Crystal record: CaSc2Sn2 (P4mm)

CaSc2Sn2 was built from CaSc2Si2 (P4mm; itself a randomly generated crystal) by replacing Si by Sn.

Method
We optimised the atoms and lattice with plane-wave PBEsol in GPAW, keeping the symmetry. We then ran G0W0@PBEsol (VASP) and r2SCAN (VASP) on the result. For comparison we relaxed it with the machine-learned potential PET-OMAD-S.

Computing times, on virtual CPUs of a shared server
Method | k-points | One run
PBEsol (GPAW) | 6×6×4 | 16 min on 2 CPUs
r2SCAN (VASP) | 6×6×4 | not given
HSE06 (VASP) | 3×3×3 | not given
G0W0@PBEsol (VASP) | 3×3×2 | not given
PET-OMAD-S | n/a | under 1 s on 1 CPU
One run is the wall time to compute the 5-atom cell from scratch, at fixed geometry with those k-points, plus any analysis of its bands, orbitals and charges, which differs between methods.

A machine-learned potential finds that this structure, once disturbed, distorts and gains at least 181 meV per atom. The G0W0@PBEsol k-mesh misses a band edge, which was reached by a step of 0.36 eV along the PBEsol bands.

Structure
The crystal is tetragonal (P4mm). Its primitive cell in extended XYZ format, in Å:
5
Lattice="4.9407 0 0 0 4.9407 0 0 0 6.9482" pbc="T T T"
Sn 0 0 2.035
Sn 2.47 2.47 6.068
Ca 2.47 2.47 3.008
Sc 0 2.47 0.406
Sc 2.47 0 0.406

Properties
Property | Method and value
Band gap (eV) | PBEsol gives 0.11, G0W0@PBEsol gives 0.51, r2SCAN gives 0.30
Formation energy (eV/atom) | PBEsol gives −0.288, PET-OMAD-S gives −0.299
Volume per atom (Å³) | PBEsol gives 33.92, PET-OMAD-S gives 33.64
Bulk modulus (GPa) | PET-OMAD-S gives 31
Harmonic-mean electron mass (m_e) | r2SCAN gives 0.539
Harmonic-mean hole mass (m_e) | r2SCAN gives 0.59

Stability
At 0 K, PET-OMAD-S finds no imaginary vibration in a supercell of 40 atoms.